Relaxed structures from a DFT study of an O vacancy holding one H in amorphous Ga-Zn oxide (Ga:Zn = 2:1)

They can include metastable forms and reference structures, such as a clean host or a free molecule. Learned potentials proposed many of the starting structures, and made any amorphous part.

A periodic cell (Ga48HO95Zn24, charge -1), relaxed in HSE06:
168
Lattice="12.7739 0 0 0 12.7739 0 0 0 12.7739" pbc="T T T"
O 5.316 9.907 0.014
Ga 8.905 1.653 0.07
O 4.785 4.038 0.117
Ga 0.861 4.492 0.259
O 7.262 4.934 0.304
Ga 4.716 11.632 0.425
Ga 9.049 11.462 0.478
O 2.893 11.508 0.589
Ga 3.636 5.469 0.727
Ga 4.163 8.478 0.742
Zn 1.805 0.263 0.93
O 10.689 7.85 0.922
Zn 3.491 2.722 1.012
O 12.753 9.927 1.004
O 9.835 0.229 1.17
O 12.731 0.877 1.177
Ga 7.061 8.955 1.239
Ga 1.882 10.005 1.165
Ga 11.506 6.261 1.332
O 7.746 2.377 1.398
O 7.724 10.64 1.381
Ga 6.256 3.715 1.509
O 2.288 4.267 1.539
Zn 8.34 5.774 1.776
O 12.655 3.867 1.89
O 10.135 5.125 1.973
O 5.299 12.423 1.961
O 8.169 7.697 2.083
O 5.552 8.339 2.111
Ga 11.269 0.661 2.268
O 2.986 8.814 2.281
O 10.335 10.116 2.445
O 4.868 2.734 2.454
O 4.187 5.813 2.511
Ga 9.774 8.409 2.471
O 12.691 6.614 2.638
O 1.259 11.216 2.614
Ga 12.24 10.567 2.736
O 6.865 5 2.835
Ga 11.076 3.808 2.857
Ga 8.445 1.738 3.03
O 10.312 2.132 2.965
Zn 4.166 0.881 3.14
Ga 1.11 4.386 3.218
Zn 2.927 7.131 3.304
Ga 6.411 11.959 3.341
Zn 5.944 6.818 3.4
O 8.105 12.73 3.427
O 11.444 12.133 3.498
Zn 4.54 9.422 3.638
Zn 4.074 4.175 3.665
Zn 9.543 11.424 3.721
Ga 2.309 12.055 3.888
O 10.232 7.439 4.017
O 6.232 10.309 4.013
O 2.334 3.225 4.061
Ga 12.11 7.438 4.135
O 12.645 9.246 4.053
O 1.825 5.854 4.196
O 12.057 4.197 4.36
O 7.7 2.507 4.471
O 5.46 0.305 4.629
Zn 7.221 4.34 4.649
O 4.403 7.585 4.657
O 3.401 10.673 4.665
O 7.282 7.519 4.838
O 5.306 4.458 5.197
Zn 7.39 9.428 5.197
Ga 8.924 6.906 5.305
O 9.068 10.412 5.288
O 0.941 11.752 5.387
Zn 7.033 1.077 5.554
O 8.752 5.096 5.652
Ga 0.332 10.002 5.667
H 2.763 1.124 5.783
Ga 1.952 2.688 5.771
O 0.24 1.875 5.911
Ga 1.23 5.901 5.919
O 12.549 7.037 5.872
Ga 11.937 3.477 6.066
Zn 4.268 0.463 6.238
O 10.211 2.661 6.333
Ga 12.767 0.156 6.429
Ga 4.284 7.194 6.403
Ga 3.272 10.347 6.432
O 0.916 4.226 6.508
Ga 10.18 10.875 6.65
O 10.954 12.573 6.592
O 8.256 0.099 6.672
Ga 5.039 3.441 6.652
O 1.724 9.381 6.68
O 11.649 9.819 6.717
O 9.469 7.829 6.81
O 5.684 1.692 6.995
O 3.283 3.244 6.955
O 2.579 6.653 6.973
Ga 9.681 1.117 7.173
Ga 9.363 4.199 7.193
Zn 11.418 7.903 7.318
O 4.114 8.903 7.278
O 6.859 9.684 7.402
O 3.511 11.86 7.428
O 11.234 4.621 7.501
O 5.611 6.889 7.744
Ga 8.448 8.803 7.956
Zn 7.537 11.623 7.979
O 5.973 3.962 8.116
Ga 1.967 8.106 8.051
O 0.52 12.645 8.21
O 8.413 2.633 8.26
O 9.23 10.472 8.252
O 8.444 5.345 8.444
Ga 5.603 8.698 8.379
Zn 2.443 3.673 8.551
Ga 6.604 5.576 8.614
O 0.211 8.24 8.605
Ga 6.502 2.079 8.715
Ga 2.274 12.158 8.815
O 10.334 0.963 9
O 0.76 2.946 8.977
Ga 12.267 4.224 9.016
O 6.973 0.277 9.174
O 10.68 7.266 9.231
O 7.804 7.836 9.369
Ga 11.882 0.024 9.475
O 2.018 10.51 9.601
O 2.767 0.855 9.734
Ga 9.531 2.455 9.749
Ga 9.122 6.54 9.705
O 2.636 7.612 9.709
O 0.424 5.681 9.841
Zn 0.167 9.961 9.777
O 11.423 11.084 9.763
O 3.323 4.669 9.887
O 10.854 3.662 10.049
O 5.095 9.161 10.044
Ga 12.288 7.263 10.062
O 5.495 2.306 10.269
Zn 9.633 10.626 10.303
O 6.441 5.319 10.502
Ga 2.242 5.996 10.498
Zn 1.367 1.905 10.553
O 7.583 10.701 10.571
Zn 3.116 9.277 10.698
Zn 4.845 4.005 10.845
Ga 6.961 12.451 10.888
O 12.57 0.71 11.004
Zn 4.15 1.087 11.052
O 8.346 2.687 11.178
O 12.389 8.629 11.238
O 9.248 5.596 11.272
Ga 6.422 9.462 11.261
Ga 7.844 4.432 11.413
O 5.321 12.444 11.668
Zn 10.785 4.398 11.846
O 0.567 3.08 11.932
O 8.343 0.065 12.024
Zn 6.307 6.514 12.178
O 10.076 10.346 12.203
O 2.137 5.701 12.29
O 7.231 8.186 12.279
Ga 12.161 1.776 12.441
O 2.651 8.994 12.519
O 2.897 1.449 12.576
O 12.123 5.561 12.554
O 10.528 2.577 12.682
O 4.521 6.883 12.653
Ga 11.461 9.219 12.694

A periodic cell (Ga48O96Zn24), relaxed in r2SCAN:
168
Lattice="12.7739 0 0 0 12.7739 0 0 0 12.7739" pbc="T T T"
O 4.744 4.083 0.017
O 5.309 9.987 0.037
Ga 8.89 1.697 0.062
Ga 0.854 4.584 0.097
O 7.223 4.998 0.289
Ga 4.677 11.713 0.415
Ga 9.052 11.509 0.536
Ga 3.632 5.553 0.599
O 2.844 11.61 0.561
Zn 1.705 0.335 0.674
Ga 4.181 8.539 0.741
Zn 3.414 2.855 0.983
O 10.809 7.9 1.026
O 0.014 10.049 1.042
O 9.886 0.283 1.142
O 12.74 0.986 1.173
Ga 1.91 10.089 1.175
Ga 11.527 6.236 1.313
Ga 7.078 9.006 1.269
O 7.727 2.426 1.394
O 2.22 4.455 1.431
Ga 6.237 3.802 1.463
O 7.67 10.747 1.478
O 12.574 3.974 1.765
Zn 8.322 5.835 1.767
O 10.109 5.17 1.96
O 5.238 12.44 2.004
O 8.21 7.763 2.089
O 5.563 8.356 2.101
Ga 11.289 0.708 2.274
O 3.013 8.923 2.305
O 4.838 2.859 2.404
O 4.186 5.895 2.414
Ga 9.817 8.453 2.526
O 10.352 10.179 2.483
O 12.743 6.506 2.663
O 1.315 11.342 2.694
Ga 11.065 3.844 2.841
O 6.855 5.045 2.842
Ga 12.268 10.626 2.786
Ga 8.449 1.792 3.023
O 10.314 2.172 2.975
Ga 1.022 4.612 3.096
Zn 4.623 1.131 3.24
Ga 6.574 11.846 3.163
Zn 2.964 7.213 3.279
Zn 5.976 6.851 3.39
O 8.197 12.756 3.395
O 11.498 12.201 3.533
Zn 3.977 4.34 3.618
Zn 4.593 9.445 3.653
O 2.255 3.329 3.792
Zn 9.615 11.474 3.811
O 10.274 7.426 4.036
O 6.311 10.261 3.972
Ga 12.146 7.414 4.138
O 12.669 9.24 4.056
O 1.922 5.912 4.2
Ga 2.166 11.848 4.197
O 12.098 4.217 4.336
O 2.94 0.736 4.526
O 7.656 2.51 4.47
O 5.66 0.192 4.588
O 4.445 7.598 4.644
Zn 7.143 4.34 4.657
O 7.305 7.508 4.836
O 3.467 10.655 4.753
O 5.188 4.397 5.182
Zn 7.419 9.415 5.231
Ga 2.031 2.306 5.252
Ga 8.939 6.869 5.305
O 9.119 10.376 5.306
Zn 7.165 0.984 5.54
O 0.854 11.617 5.531
O 8.738 5.049 5.61
O 0.323 1.781 5.776
Ga 0.277 9.841 5.77
Ga 1.287 5.892 5.913
O 12.616 7.066 5.883
Zn 4.369 0.324 6.112
Ga 12.058 3.463 6.051
O 10.328 2.619 6.365
Ga 4.318 7.183 6.394
Ga 12.751 0.137 6.507
O 1.03 4.209 6.516
Ga 3.3 10.29 6.53
Ga 4.947 3.251 6.56
O 10.962 12.548 6.642
O 8.33 0.018 6.696
O 3.227 2.562 6.669
O 1.757 9.288 6.687
Ga 10.184 10.855 6.709
O 9.487 7.743 6.842
O 11.613 9.728 6.829
O 5.747 1.576 6.934
O 2.634 6.604 6.986
Ga 9.405 4.179 7.141
Ga 9.698 1.108 7.227
O 4.183 8.877 7.311
O 11.258 4.693 7.407
Zn 11.42 7.78 7.397
O 6.89 9.662 7.388
O 3.428 11.917 7.361
O 5.646 6.841 7.712
O 5.868 3.876 8.017
Ga 8.482 8.778 7.953
Zn 7.545 11.58 8.017
Zn 2.221 3.5 8.081
Ga 1.97 8.042 8.073
O 8.42 2.592 8.203
O 9.246 10.442 8.307
O 0.506 12.633 8.271
O 8.417 5.285 8.418
Ga 5.685 8.624 8.418
Ga 6.565 5.462 8.539
Ga 6.49 2.034 8.659
O 0.223 8.181 8.67
O 0.587 2.837 8.847
Ga 2.269 12.141 8.843
Ga 12.204 4.221 8.963
O 10.322 0.949 9.07
O 6.991 0.262 9.169
O 10.679 7.21 9.289
O 7.777 7.838 9.36
Ga 11.878 0.019 9.553
O 3.184 4.413 9.551
O 2.042 10.445 9.556
Ga 9.491 2.466 9.746
Ga 9.078 6.507 9.675
O 2.718 7.52 9.671
O 2.739 0.846 9.757
O 0.394 5.636 9.769
Zn 0.166 9.93 9.762
O 11.429 11.069 9.841
O 10.763 3.74 9.998
O 5.102 9.139 10.056
O 5.517 2.301 10.234
Ga 2.253 5.825 10.238
Ga 12.282 7.214 10.169
Zn 1.34 1.975 10.449
O 6.351 5.295 10.442
Zn 9.626 10.615 10.354
O 7.583 10.73 10.589
Zn 4.715 3.977 10.684
Zn 3.115 9.184 10.694
Ga 6.955 12.486 10.9
Zn 4.14 1.15 11.029
O 12.606 0.709 11.068
O 8.291 2.684 11.166
O 9.149 5.609 11.276
O 12.399 8.644 11.283
Ga 6.404 9.509 11.281
Ga 7.748 4.422 11.388
O 5.303 12.507 11.665
O 0.526 3.144 11.822
Zn 10.719 4.47 11.808
O 2.204 5.647 12.047
O 8.31 0.084 12.076
Zn 6.307 6.575 12.104
O 7.24 8.246 12.304
O 10.042 10.34 12.275
Ga 12.132 1.862 12.422
O 12.1 5.679 12.436
O 2.647 9.046 12.535
O 2.902 1.547 12.552
O 4.525 6.981 12.578
O 10.495 2.656 12.65
Ga 11.495 9.274 12.739

A periodic cell (Ga48HO95Zn24, charge +1), relaxed in r2SCAN:
168
Lattice="12.7739 0 0 0 12.7739 0 0 0 12.7739" pbc="T T T"
Ga 8.983 1.673 0.103
Ga 0.877 4.54 0.124
O 7.114 4.927 0.313
Ga 4.686 11.706 0.321
Ga 3.589 5.571 0.532
Ga 9.197 11.478 0.564
O 2.863 11.681 0.554
Ga 4.234 8.55 0.754
Zn 3.516 2.929 0.901
O 10.935 7.915 1.08
O 0.092 10.106 1.089
Ga 1.978 10.093 1.149
Ga 7.115 8.926 1.169
O 9.86 0.276 1.272
O 12.682 0.899 1.27
Ga 11.59 6.218 1.329
Zn 1.64 0.117 1.438
O 7.756 10.669 1.434
O 7.882 2.422 1.472
O 2.229 4.51 1.481
Ga 6.547 3.801 1.713
Zn 8.399 5.884 1.722
O 12.606 3.892 1.797
O 5.454 12.455 1.828
O 10.152 5.154 1.932
O 2.897 1.49 1.996
O 8.298 7.786 2.008
O 5.617 8.414 2.093
O 5.032 3.014 2.317
O 3.049 8.956 2.315
Ga 11.267 0.72 2.391
O 4.257 5.902 2.356
Ga 9.873 8.502 2.518
O 10.367 10.247 2.457
H 2.489 2.125 2.692
O 0.017 6.467 2.7
Ga 12.316 10.67 2.837
O 1.355 11.456 2.809
Ga 6.785 11.634 2.786
Zn 4.733 1.149 2.937
Ga 11.085 3.842 2.861
O 7.043 5.145 2.945
Ga 8.495 1.749 3.122
O 10.335 2.176 3.105
Ga 1.044 4.552 3.125
Zn 3.012 7.177 3.245
Zn 5.992 6.909 3.388
O 8.136 12.719 3.472
Zn 3.984 4.342 3.584
O 11.504 12.202 3.633
Zn 4.499 9.585 3.7
O 2.247 3.153 3.804
Zn 9.648 11.487 3.894
O 10.277 7.46 4.027
O 6.208 10.451 4.016
Ga 12.146 7.428 4.124
O 12.672 9.258 4.053
O 2.048 5.792 4.196
O 12.121 4.236 4.349
Ga 2.111 12.156 4.391
O 7.59 2.486 4.484
O 4.439 7.679 4.605
O 5.128 0.587 4.677
Zn 7.142 4.336 4.744
O 7.312 7.612 4.792
O 3.358 10.802 4.799
Ga 2.018 1.879 5.125
O 5.168 4.393 5.154
Zn 7.339 9.51 5.223
Ga 8.915 6.925 5.291
O 9.098 10.371 5.33
Zn 6.906 0.898 5.418
O 8.718 5.105 5.631
O 0.753 11.614 5.623
Ga 0.262 9.826 5.79
O 0.264 1.805 5.853
Ga 1.314 5.916 5.877
O 12.659 7.11 5.851
Ga 12.061 3.491 6.068
Zn 4.206 0.479 6.349
O 10.309 2.673 6.41
Ga 4.311 7.254 6.357
Ga 4.907 3.235 6.519
O 8.194 0.111 6.628
Ga 12.653 0.155 6.559
O 3.185 2.438 6.583
O 0.95 4.318 6.601
Ga 3.249 10.357 6.553
O 1.734 9.319 6.744
Ga 10.183 10.818 6.734
O 10.865 12.549 6.659
O 11.593 9.688 6.847
O 2.646 6.652 6.944
O 9.476 7.738 6.858
O 5.731 1.6 7.019
Ga 9.605 1.14 7.181
Ga 9.398 4.252 7.158
O 4.2 8.95 7.251
O 11.216 4.785 7.413
Zn 11.396 7.732 7.403
O 6.896 9.692 7.362
O 3.353 11.948 7.481
O 5.643 6.894 7.672
Zn 2.146 3.502 7.942
O 5.849 3.937 7.941
Ga 8.465 8.782 7.956
Zn 7.548 11.624 7.964
Ga 1.926 8.021 8.069
O 8.425 2.637 8.238
O 9.217 10.454 8.314
O 0.431 12.66 8.33
O 8.396 5.323 8.442
Ga 5.667 8.671 8.372
Ga 6.543 5.502 8.501
Ga 6.601 2.083 8.599
O 0.175 8.123 8.67
O 0.53 2.849 8.807
Ga 12.164 4.255 8.931
Ga 2.143 12.091 8.915
O 10.232 0.916 9.051
O 6.985 0.255 9.194
O 3.074 4.411 9.429
O 10.609 7.26 9.387
O 7.737 7.87 9.377
O 1.984 10.397 9.594
Ga 11.77 12.772 9.576
Ga 9.017 6.519 9.746
O 2.696 7.494 9.653
Ga 9.512 2.454 9.773
O 0.336 5.615 9.808
Zn 0.122 9.88 9.76
O 2.661 0.745 9.936
O 11.403 11.031 9.862
O 10.779 3.727 10.031
O 5.082 9.168 10.015
O 5.6 2.378 10.139
Ga 2.195 5.802 10.228
Ga 12.242 7.195 10.198
Zn 1.217 1.974 10.347
Zn 4.414 0.967 10.438
O 6.319 5.274 10.417
Zn 9.624 10.545 10.367
Zn 4.609 3.983 10.509
O 7.632 10.695 10.64
Zn 3.106 9.136 10.678
Ga 7.069 12.458 10.922
O 12.503 0.77 11.036
O 8.332 2.648 11.226
Ga 6.417 9.457 11.214
O 9.061 5.556 11.322
O 12.471 8.609 11.319
Ga 7.657 4.349 11.397
O 5.351 12.559 11.606
Zn 10.642 4.443 11.85
O 2.102 5.72 12.046
Zn 6.247 6.517 12.04
O 8.411 0.048 12.11
O 0.903 2.906 12.064
O 7.232 8.17 12.232
O 10.119 10.295 12.297
Ga 12.241 1.817 12.513
O 4.385 4.051 12.459
O 12.092 5.574 12.459
O 2.711 9.074 12.537
O 4.508 7.001 12.555
O 10.591 2.623 12.695
Ga 11.601 9.277 12.77
O 5.364 9.993 12.762

A periodic cell (Ga48HO95Zn24, charge +1), relaxed in HSE06:
168
Lattice="12.7739 0 0 0 12.7739 0 0 0 12.7739" pbc="T T T"
Ga 11.602 9.276 0.011
Ga 8.982 1.675 0.095
Ga 0.876 4.531 0.135
O 7.117 4.917 0.305
Ga 4.683 11.699 0.322
Ga 3.585 5.562 0.528
Ga 9.183 11.486 0.54
O 2.865 11.67 0.563
Ga 4.242 8.544 0.752
Zn 3.511 2.933 0.919
O 10.944 7.905 1.079
O 0.103 10.094 1.098
Ga 1.987 10.081 1.142
Ga 7.127 8.912 1.163
O 9.857 0.271 1.256
O 12.677 0.887 1.257
Ga 11.594 6.209 1.341
Zn 1.639 0.108 1.449
O 7.765 10.657 1.423
O 7.887 2.415 1.465
O 2.229 4.503 1.482
Ga 6.554 3.792 1.702
Zn 8.406 5.87 1.724
O 12.614 3.889 1.815
O 5.461 12.443 1.821
O 2.899 1.478 2.009
O 10.162 5.148 1.951
O 8.314 7.777 1.991
O 5.63 8.4 2.077
O 5.044 3.002 2.303
O 3.062 8.956 2.308
Ga 11.264 0.707 2.373
O 4.249 5.892 2.353
Ga 9.883 8.484 2.515
O 10.388 10.219 2.474
H 2.496 2.101 2.702
O 0.008 6.469 2.711
Ga 12.325 10.659 2.844
O 1.355 11.457 2.821
Ga 6.791 11.621 2.771
Zn 4.745 1.136 2.936
Ga 11.095 3.833 2.869
O 7.043 5.134 2.932
Ga 8.505 1.732 3.104
O 10.341 2.167 3.084
Ga 1.051 4.542 3.135
Zn 3.023 7.166 3.248
Zn 5.997 6.915 3.387
O 8.143 12.705 3.444
Zn 4.003 4.328 3.579
O 11.502 12.194 3.613
Zn 4.487 9.588 3.71
O 2.254 3.153 3.811
Zn 9.652 11.472 3.881
O 10.281 7.458 4.03
O 6.208 10.441 3.995
Ga 12.148 7.432 4.13
O 12.686 9.255 4.065
O 2.031 5.797 4.197
O 12.123 4.221 4.357
Ga 2.103 12.153 4.402
O 7.613 2.473 4.464
O 4.439 7.677 4.611
O 5.134 0.585 4.681
Zn 7.159 4.32 4.726
O 7.325 7.616 4.781
O 3.352 10.806 4.816
Ga 2.018 1.894 5.138
O 5.187 4.366 5.145
Zn 7.339 9.516 5.216
Ga 8.917 6.925 5.29
O 9.091 10.39 5.339
Zn 6.909 0.913 5.419
O 8.719 5.11 5.633
O 0.745 11.619 5.63
Ga 0.265 9.832 5.797
O 0.268 1.812 5.87
Ga 1.308 5.918 5.875
O 12.657 7.109 5.854
Ga 12.061 3.493 6.077
Zn 4.205 0.491 6.353
O 10.305 2.678 6.419
Ga 4.301 7.275 6.365
Ga 4.911 3.238 6.522
O 8.196 0.126 6.637
Ga 12.653 0.162 6.564
O 3.189 2.453 6.587
O 0.945 4.329 6.609
Ga 3.245 10.367 6.568
Ga 10.18 10.828 6.736
O 10.868 12.554 6.667
O 1.73 9.335 6.766
O 11.584 9.695 6.827
O 2.634 6.674 6.935
O 9.467 7.746 6.85
O 5.734 1.609 7.02
Ga 9.608 1.145 7.185
Ga 9.4 4.257 7.155
O 4.212 8.966 7.245
O 11.216 4.772 7.419
Zn 11.387 7.75 7.393
O 6.896 9.692 7.364
O 3.348 11.956 7.489
O 5.632 6.899 7.673
Zn 2.148 3.521 7.949
O 5.841 3.945 7.941
Ga 8.462 8.786 7.951
Zn 7.55 11.63 7.961
Ga 1.902 8.019 8.069
O 8.418 2.642 8.246
O 9.215 10.453 8.311
O 0.429 12.672 8.333
O 8.389 5.327 8.43
Ga 5.671 8.673 8.37
Ga 6.538 5.505 8.495
Ga 6.599 2.083 8.6
O 0.16 8.144 8.668
O 0.541 2.873 8.826
Ga 12.165 4.264 8.938
Ga 2.139 12.105 8.919
O 10.235 0.931 9.048
O 6.968 0.249 9.199
O 3.073 4.442 9.433
O 10.596 7.268 9.381
O 7.736 7.867 9.36
Ga 11.765 0.007 9.572
O 1.977 10.424 9.615
Ga 9.01 6.518 9.734
O 2.668 7.503 9.651
Ga 9.51 2.463 9.768
O 0.322 5.637 9.812
Zn 0.122 9.896 9.784
O 2.663 0.747 9.943
O 11.399 11.045 9.86
O 10.778 3.729 10.025
O 5.09 9.169 10.011
O 5.587 2.377 10.124
Ga 2.181 5.814 10.24
Ga 12.227 7.216 10.181
Zn 4.422 0.952 10.438
Zn 1.214 1.971 10.354
O 6.326 5.273 10.41
Zn 9.628 10.538 10.371
Zn 4.608 3.986 10.507
Zn 3.105 9.145 10.671
O 7.632 10.693 10.656
Ga 7.064 12.453 10.921
O 12.496 0.774 11.03
O 8.336 2.657 11.221
Ga 6.41 9.461 11.219
O 9.061 5.554 11.305
O 12.45 8.613 11.32
Ga 7.66 4.353 11.389
O 5.352 12.551 11.612
Zn 10.645 4.442 11.842
Zn 6.238 6.511 12.038
O 8.403 0.055 12.104
O 0.897 2.901 12.075
O 2.094 5.713 12.053
O 7.218 8.168 12.226
O 10.129 10.301 12.305
Ga 12.239 1.81 12.509
O 4.374 4.047 12.457
O 12.092 5.552 12.484
O 2.722 9.072 12.535
O 4.503 6.992 12.563
O 10.591 2.612 12.679
O 5.36 9.992 12.761

A periodic cell (Ga48HO95Zn24, charge +1), relaxed in r2SCAN:
168
Lattice="12.7739 0 0 0 12.7739 0 0 0 12.7739" pbc="T T T"
Ga 8.973 1.67 0.099
Ga 0.882 4.554 0.12
O 7.117 4.923 0.317
Ga 4.63 11.719 0.354
O 2.811 11.584 0.477
Ga 3.605 5.562 0.556
Ga 9.218 11.474 0.552
Ga 4.229 8.551 0.758
Zn 3.414 2.911 1.013
O 10.885 7.9 1.042
Ga 1.95 10.045 1.109
O 0.071 10.064 1.087
Ga 7.115 8.896 1.155
O 9.831 0.274 1.293
O 12.669 0.864 1.261
Ga 11.565 6.214 1.311
Zn 1.677 0.138 1.427
O 7.788 10.63 1.419
O 7.857 2.411 1.458
O 2.208 4.568 1.491
O 3.108 1.271 1.748
Ga 6.502 3.798 1.701
Zn 8.393 5.86 1.722
O 12.607 3.888 1.806
O 10.144 5.132 1.911
O 5.47 12.364 1.875
O 8.286 7.765 2.008
O 5.619 8.46 2.122
O 3.046 8.966 2.314
Ga 11.263 0.721 2.391
O 5.053 3.011 2.437
O 4.263 5.912 2.396
Ga 9.863 8.492 2.506
O 10.36 10.24 2.452
O 12.749 6.484 2.676
Zn 4.667 1.114 2.838
Ga 12.314 10.665 2.825
O 1.336 11.45 2.795
Ga 6.856 11.58 2.753
Ga 11.088 3.841 2.862
O 7.035 5.139 2.939
Ga 8.478 1.742 3.099
O 10.318 2.176 3.104
Ga 1.049 4.573 3.131
Zn 2.998 7.195 3.25
Zn 5.97 6.893 3.384
O 8.132 12.713 3.501
Zn 3.983 4.33 3.602
O 11.5 12.198 3.632
Zn 4.509 9.572 3.677
O 2.271 3.31 3.902
Zn 9.666 11.479 3.906
O 10.264 7.46 4.02
Ga 12.14 7.422 4.123
O 12.655 9.259 4.055
O 6.174 10.551 4.091
O 1.956 5.904 4.194
Ga 2.077 12.177 4.349
O 12.098 4.253 4.359
O 7.532 2.461 4.457
O 4.436 7.709 4.608
H 5.077 12.19 4.577
O 5.123 0.388 4.702
Zn 7.136 4.334 4.73
O 7.301 7.629 4.783
O 3.417 10.888 4.785
Ga 2.01 1.903 5.006
O 5.175 4.473 5.186
Zn 7.323 9.517 5.238
Ga 8.903 6.928 5.28
O 9.086 10.375 5.338
Zn 6.989 0.905 5.463
O 8.706 5.104 5.624
O 0.768 11.623 5.622
O 0.278 1.815 5.826
Ga 0.243 9.836 5.785
Ga 1.287 5.931 5.891
O 12.622 7.117 5.864
Ga 12.059 3.493 6.064
O 10.296 2.664 6.405
Ga 4.303 7.254 6.35
Zn 4.142 0.6 6.55
Ga 4.902 3.319 6.539
Ga 3.239 10.372 6.524
Ga 12.666 0.171 6.553
O 3.21 2.433 6.557
O 0.934 4.338 6.635
O 8.212 0.077 6.676
O 1.734 9.322 6.708
Ga 10.171 10.828 6.745
O 10.877 12.553 6.661
O 9.462 7.736 6.85
O 2.641 6.656 6.943
O 11.586 9.703 6.856
O 5.755 1.642 6.953
Ga 9.619 1.134 7.205
Ga 9.39 4.249 7.151
O 4.184 8.963 7.239
O 11.204 4.772 7.409
Zn 11.385 7.737 7.396
O 6.882 9.689 7.377
O 3.341 11.937 7.502
O 5.625 6.899 7.681
Zn 2.14 3.489 7.939
O 5.866 3.944 7.961
Ga 8.451 8.765 7.959
Zn 7.534 11.602 8.018
Ga 1.932 8.038 8.058
O 8.414 2.619 8.24
O 9.208 10.438 8.322
O 0.43 12.658 8.327
O 8.391 5.308 8.444
Ga 5.637 8.677 8.373
Ga 6.539 5.522 8.527
Ga 6.583 2.099 8.604
O 0.181 8.129 8.658
O 0.526 2.831 8.804
Ga 12.168 4.246 8.918
Ga 2.127 12.078 8.938
O 10.232 0.915 9.065
O 6.929 0.259 9.197
O 3.092 4.381 9.434
O 10.621 7.242 9.367
O 7.738 7.838 9.373
Ga 11.776 0.002 9.58
O 2.701 7.484 9.635
O 1.972 10.379 9.594
Ga 9.032 6.502 9.74
Zn 0.101 9.875 9.748
Ga 9.507 2.459 9.775
O 0.346 5.605 9.79
O 2.662 0.754 9.915
O 11.394 11.037 9.854
O 10.779 3.727 10.022
O 5.06 9.169 10.018
O 5.561 2.377 10.13
Ga 2.208 5.788 10.206
Ga 12.254 7.184 10.18
Zn 1.221 1.981 10.359
O 6.309 5.266 10.433
Zn 9.611 10.549 10.359
Zn 4.394 0.96 10.501
Zn 4.581 3.965 10.61
O 7.602 10.704 10.62
Zn 3.081 9.112 10.691
Ga 7.049 12.469 10.933
O 12.514 0.766 11.038
O 8.318 2.643 11.221
Ga 6.381 9.483 11.225
O 9.069 5.549 11.321
O 12.462 8.6 11.303
Ga 7.66 4.348 11.404
O 5.351 12.573 11.657
Zn 10.654 4.43 11.847
O 2.138 5.689 12.021
Zn 6.261 6.52 12.027
O 8.421 0.04 12.098
O 0.881 2.921 12.06
O 7.224 8.185 12.213
O 10.118 10.291 12.277
O 12.097 5.577 12.447
Ga 12.246 1.809 12.522
O 2.674 8.965 12.537
O 4.405 4.019 12.565
O 4.541 6.988 12.599
O 10.586 2.607 12.683
Ga 11.587 9.254 12.755
O 5.332 9.998 12.763
